Relaxed structures: P6/mmm NbAu2(11-20) on F-43m CuI(100)

5 cells of NbAu2(11-20) on 6 of CuI(100), with [1-10-1] along [01-1]; the film is strained by −0.3% and −2.1% in the plane and +1.0% along its normal. The learned potential PET-MAD placed the film on the substrate, for up to three pairs of terminations. DFT then relaxed up to 6 Å on each side of the interface, with the rest of the substrate held and the rest of the film rigid, and the same atoms of each slab alone.

The interface (50 Au, 42 Cu, 42 I and 25 Nb atoms), relaxed in r2SCAN+rVV10:
159
Lattice="0 8.4643 0 -12.6964 -4.2321 0 0 0 46.08" pbc="T T F"
I -8.481 2.108 6.77
I -0.016 2.108 6.77
I -4.248 6.34 6.77
Cu -4.236 -0.808 8.868
Cu -8.468 0.801 8.873
Cu -0.004 0.801 8.873
Cu -8.468 3.424 8.868
Cu -0.004 3.424 8.868
Cu -4.236 5.033 8.873
I -10.586 -0.002 10.091
I -6.351 0.002 10.09
I -2.121 -0.002 10.091
I -10.583 4.234 10.09
I -6.353 4.23 10.091
I -2.118 4.234 10.09
Cu -10.57 -2.117 11.596
Cu -6.355 -2.117 11.592
Cu -10.587 2.115 11.592
Cu -6.338 2.115 11.596
Cu -2.122 2.115 11.592
Cu -2.106 6.347 11.596
I -8.464 -2.116 13.096
I -8.464 2.116 13.096
I -4.232 2.116 13.096
I 0 2.116 13.096
I -4.232 6.348 13.096
I 0 6.348 13.096
Cu -8.464 0 14.592
Cu -4.232 0 14.592
Cu 0 0 14.592
Cu -8.464 4.232 14.592
Cu -4.232 4.232 14.592
Cu 0 4.232 14.592
I -10.58 0 16.088
I -6.348 0 16.088
I -2.116 0 16.088
I -10.58 4.232 16.088
I -6.348 4.232 16.088
I -2.116 4.232 16.088
Cu -10.58 -2.116 17.584
Cu -6.348 -2.116 17.584
Cu -10.58 2.116 17.584
Cu -6.348 2.116 17.584
Cu -2.116 2.116 17.584
Cu -2.116 6.348 17.584
I -8.464 -2.116 19.081
I -8.464 2.116 19.081
I -4.232 2.116 19.081
I 0 2.116 19.081
I -4.232 6.348 19.081
I 0 6.348 19.081
Cu -8.464 0 20.577
Cu -4.232 0 20.577
Cu 0 0 20.577
Cu -8.464 4.232 20.577
Cu -4.232 4.232 20.577
Cu 0 4.232 20.577
I -10.58 0 22.073
I -6.348 0 22.073
I -2.116 0 22.073
I -10.58 4.232 22.073
I -6.348 4.232 22.073
I -2.116 4.232 22.073
Cu -6.498 -2.117 23.53
Cu -10.556 -2.112 23.587
Cu -6.528 2.102 23.633
Cu -2.328 2.104 23.586
Cu -10.385 2.083 23.661
Cu -1.802 6.273 23.694
I -4.214 6.504 24.672
Cu -3.121 4.2 24.772
I -0.1 2.237 24.885
I -8.481 -2.258 25.119
I -4.328 1.966 25.236
I -12.463 2.624 25.168
I -8.407 2.038 25.389
Cu -0.707 4.569 25.491
I -2.453 4.868 27.309
I -5.798 -0.928 27.609
I -11.043 -2.937 27.699
Cu -8.473 -1.783 27.741
Cu -8.071 0.751 27.67
Cu -3.602 1.463 27.8
Cu -1.215 0.512 27.906
Au -9.558 1.293 29.652
Au -7.054 2.27 29.677
Au -4.494 3.048 29.719
Au -7.921 4.91 29.732
Au -12.086 0.498 29.762
Au -1.935 3.928 29.829
Au -2.843 6.596 29.839
Au -0.287 7.353 29.823
Au -10.389 3.847 29.853
Au -5.35 5.618 29.862
Nb -12.616 -2.387 29.962
Nb -10.01 -1.498 29.962
Nb -7.485 -0.623 29.954
Nb -4.873 0.252 29.984
Nb -2.41 1.013 30.082
Nb -11.304 2.294 32.106
Nb -8.722 3.168 32.128
Nb -6.238 3.996 32.097
Nb -3.672 4.883 32.142
Au -10.837 -3.218 32.161
Au -8.315 -2.336 32.189
Au -5.78 -1.487 32.195
Au -11.709 -0.661 32.218
Au -3.243 -0.641 32.227
Au -9.19 0.23 32.17
Au -0.683 0.205 32.228
Au -6.656 1.08 32.17
Au -4.122 1.93 32.209
Au -1.567 2.769 32.205
Nb -1.111 5.701 32.189
Nb -12.557 -2.337 34.525
Nb -10.018 -1.49 34.525
Nb -7.478 -0.644 34.525
Nb -4.939 0.203 34.525
Au -12.131 0.621 34.525
Nb -2.4 1.049 34.525
Au -9.592 1.468 34.525
Au -7.053 2.314 34.525
Au -4.514 3.16 34.525
Au -10.442 4.017 34.525
Au -1.974 4.007 34.525
Au -7.902 4.864 34.525
Au -5.363 5.71 34.525
Au -2.824 6.556 34.525
Au -0.285 7.403 34.525
Au -10.858 -3.202 36.842
Au -8.319 -2.355 36.842
Au -5.78 -1.509 36.842
Au -3.24 -0.663 36.842
Au -11.717 -0.622 36.844
Au -9.178 0.224 36.844
Au -0.701 0.184 36.842
Au -6.639 1.071 36.844
Au -4.099 1.917 36.844
Au -1.56 2.764 36.844
Nb -11.292 2.32 36.951
Nb -8.752 3.166 36.951
Nb -6.213 4.013 36.951
Nb -3.674 4.859 36.951
Nb -1.135 5.705 36.951
Nb -12.558 -2.332 39.012
Nb -10.018 -1.486 39.012
Nb -7.479 -0.64 39.012
Nb -4.94 0.207 39.012
Nb -2.401 1.053 39.012
Au -12.101 0.544 39.337
Au -9.561 1.39 39.337
Au -7.022 2.236 39.337
Au -4.483 3.083 39.337
Au -1.944 3.929 39.337
Au -10.468 4.1 39.334
Au -7.929 4.946 39.334
Au -5.389 5.793 39.334
Au -2.85 6.639 39.334
Au -0.311 7.486 39.334

The strained slab of P6/mmm NbAu2(11-20) alone (50 Au and 25 Nb atoms), relaxed in r2SCAN+rVV10:
75
Lattice="0 8.4643 0 -12.6964 -4.2321 0 0 0 23.04" pbc="T T F"
Au -12.059 0.557 6.721
Au -9.519 1.403 6.721
Au -6.981 2.251 6.722
Au -4.441 3.098 6.723
Au -1.901 3.942 6.721
Au -10.446 4.074 6.723
Au -7.907 4.922 6.722
Au -5.368 5.769 6.721
Au -2.829 6.613 6.723
Au -0.289 7.46 6.723
Nb -12.523 -2.34 7.023
Nb -9.984 -1.493 7.024
Nb -7.442 -0.646 7.023
Nb -4.906 0.2 7.023
Nb -2.365 1.047 7.024
Nb -11.254 2.316 9.065
Nb -8.714 3.163 9.066
Nb -6.175 4.009 9.066
Nb -3.636 4.856 9.066
Nb -1.097 5.702 9.066
Au -10.812 -3.201 9.2
Au -8.272 -2.355 9.199
Au -5.733 -1.508 9.2
Au -3.194 -0.662 9.2
Au -11.695 -0.63 9.199
Au -9.156 0.216 9.199
Au -0.654 0.185 9.2
Au -6.617 1.063 9.2
Au -4.078 1.909 9.199
Au -1.538 2.756 9.199
Nb -12.523 -2.34 11.522
Nb -9.984 -1.493 11.522
Nb -7.445 -0.647 11.522
Nb -4.905 0.2 11.522
Au -12.098 0.618 11.522
Nb -2.366 1.046 11.522
Au -9.559 1.464 11.522
Au -7.019 2.311 11.522
Au -4.48 3.157 11.522
Au -10.408 4.014 11.522
Au -1.941 4.004 11.522
Au -7.869 4.861 11.522
Au -5.33 5.707 11.522
Au -2.791 6.553 11.522
Au -0.251 7.4 11.522
Au -10.825 -3.205 13.839
Au -8.285 -2.359 13.839
Au -5.746 -1.512 13.839
Au -3.207 -0.666 13.839
Au -11.684 -0.625 13.841
Au -9.144 0.221 13.841
Au -0.668 0.181 13.839
Au -6.605 1.067 13.841
Au -4.066 1.914 13.841
Au -1.527 2.76 13.841
Nb -11.258 2.317 13.948
Nb -8.719 3.163 13.948
Nb -6.18 4.009 13.948
Nb -3.64 4.856 13.948
Nb -1.101 5.702 13.948
Nb -12.524 -2.336 16.009
Nb -9.985 -1.489 16.009
Nb -7.446 -0.643 16.009
Nb -4.906 0.204 16.009
Nb -2.367 1.05 16.009
Au -12.067 0.54 16.334
Au -9.528 1.387 16.334
Au -6.989 2.233 16.334
Au -4.449 3.08 16.334
Au -1.91 3.926 16.334
Au -10.434 4.097 16.331
Au -7.895 4.943 16.331
Au -5.356 5.79 16.331
Au -2.817 6.636 16.331
Au -0.277 7.482 16.331

The interface (50 Au, 42 Cu, 42 I and 25 Nb atoms), relaxed in r2SCAN+rVV10:
159
Lattice="0 8.4643 0 -12.6964 -4.2321 0 0 0 44.8" pbc="T T F"
I -8.351 -2.181 7.09
I -8.586 2.044 7.078
I -0.122 2.044 7.078
I -12.583 2.051 7.09
I -4.119 2.051 7.09
I -4.354 6.276 7.078
Cu -10.589 -1.367 7.888
Cu -6.357 2.865 7.888
Cu -2.124 7.097 7.888
Cu -12.677 -0.077 8.573
Cu -8.49 -0.07 8.579
Cu -4.213 -0.077 8.573
Cu -8.445 4.155 8.573
Cu -4.258 4.162 8.579
Cu -0.026 8.394 8.579
I -10.584 -0.007 10.235
I -6.351 -0.013 10.178
I -2.12 -0.007 10.235
I -10.583 4.219 10.178
I -6.352 4.225 10.235
I -2.119 4.219 10.178
Cu -10.58 -2.116 11.703
Cu -6.348 -2.116 11.703
Cu -10.58 2.116 11.703
Cu -6.348 2.116 11.703
Cu -2.116 2.116 11.703
Cu -2.116 6.348 11.703
I -8.464 -2.116 13.199
I -8.464 2.116 13.199
I -4.232 2.116 13.199
I 0 2.116 13.199
I -4.232 6.348 13.199
I 0 6.348 13.199
Cu -8.464 0 14.695
Cu -4.232 0 14.695
Cu 0 0 14.695
Cu -8.464 4.232 14.695
Cu -4.232 4.232 14.695
Cu 0 4.232 14.695
I -10.58 0 16.192
I -6.348 0 16.192
I -2.116 0 16.192
I -10.58 4.232 16.192
I -6.348 4.232 16.192
I -2.116 4.232 16.192
Cu -10.58 -2.116 17.688
Cu -6.348 -2.116 17.688
Cu -10.58 2.116 17.688
Cu -6.348 2.116 17.688
Cu -2.116 2.116 17.688
Cu -2.116 6.348 17.688
I -8.464 -2.116 19.184
I -8.464 2.116 19.184
I -4.232 2.116 19.184
I 0 2.116 19.184
I -4.232 6.348 19.184
I 0 6.348 19.184
Cu -8.464 0 20.68
Cu -4.232 0 20.68
Cu 0 0 20.68
Cu -8.464 4.232 20.68
Cu -4.232 4.232 20.68
Cu 0 4.232 20.68
I -10.585 0.136 22.123
I -2.128 -0.168 22.181
I -6.337 -0.001 22.153
I -2.132 4.157 22.179
I -10.586 4.309 22.169
I -6.346 4.258 22.173
Cu -10.593 -1.996 23.583
Cu -2.113 1.967 23.594
Cu -6.387 2.122 23.654
Cu -10.566 2.2 23.678
Cu -6.252 6.352 23.716
Cu -2.248 6.183 23.792
I -8.452 -1.716 24.957
I -4.261 1.925 25.046
I -0.006 2.302 25.06
I -0.032 6.46 25.12
I -8.481 2.332 25.204
I -4.276 6.043 25.407
Cu -5.741 0.242 26.43
Cu -8.839 4.638 26.372
Cu -0.563 4.461 26.698
Au -11.452 4.636 27.015
Au -6.707 -1.517 28.114
Au -2.382 3.063 28.072
Au -4.05 -0.514 28.237
Au -10.263 0.344 28.18
Au -7.573 1.121 28.152
Au -4.994 2.131 28.153
Au -9.418 -2.267 28.317
Au -12.317 -1.503 28.337
Au -1.393 0.387 28.275
Nb -12.269 2.318 28.296
Nb -9.658 3.132 28.409
Nb -4.619 4.987 28.358
Nb -2.063 5.867 28.436
Nb -7.095 4.08 28.459
Au -11.412 4.187 30.443
Nb -8.423 -0.573 30.536
Nb -5.863 0.251 30.482
Nb -3.306 1.129 30.524
Au -0.326 4.809 30.479
Au -10.549 1.578 30.635
Au -7.951 2.329 30.601
Au -5.414 3.228 30.62
Au -2.881 4.069 30.592
Au -8.845 4.883 30.629
Au -6.322 5.798 30.593
Au -3.768 6.626 30.618
Au -1.186 7.423 30.632
Nb -10.886 -1.41 30.681
Nb -0.828 1.936 30.697
Au -11.785 -3.13 32.938
Au -9.245 -2.284 32.938
Au -6.706 -1.438 32.938
Au -12.634 -0.581 32.938
Au -4.167 -0.591 32.938
Au -10.095 0.266 32.938
Au -1.628 0.255 32.938
Au -7.556 1.112 32.938
Au -5.016 1.958 32.938
Nb -12.21 2.376 32.938
Au -2.477 2.805 32.938
Nb -9.671 3.223 32.938
Nb -7.132 4.069 32.938
Nb -4.592 4.915 32.938
Nb -2.053 5.762 32.938
Au -10.511 1.511 35.255
Au -7.972 2.357 35.255
Au -5.433 3.204 35.255
Au -11.37 4.09 35.257
Au -2.894 4.05 35.255
Au -8.831 4.937 35.257
Au -0.354 4.896 35.255
Au -6.292 5.783 35.257
Au -3.753 6.63 35.257
Au -1.213 7.476 35.257
Nb -10.945 -1.432 35.363
Nb -8.406 -0.586 35.363
Nb -5.866 0.261 35.363
Nb -3.327 1.107 35.363
Nb -0.788 1.954 35.363
Nb -12.211 2.38 37.425
Nb -9.672 3.227 37.425
Nb -7.132 4.073 37.425
Nb -4.593 4.92 37.425
Nb -2.054 5.766 37.425
Au -11.754 -3.208 37.75
Au -9.215 -2.362 37.75
Au -6.675 -1.515 37.75
Au -4.136 -0.669 37.75
Au -12.66 -0.498 37.747
Au -1.597 0.178 37.75
Au -10.121 0.348 37.747
Au -7.582 1.195 37.747
Au -5.043 2.041 37.747
Au -2.503 2.888 37.747
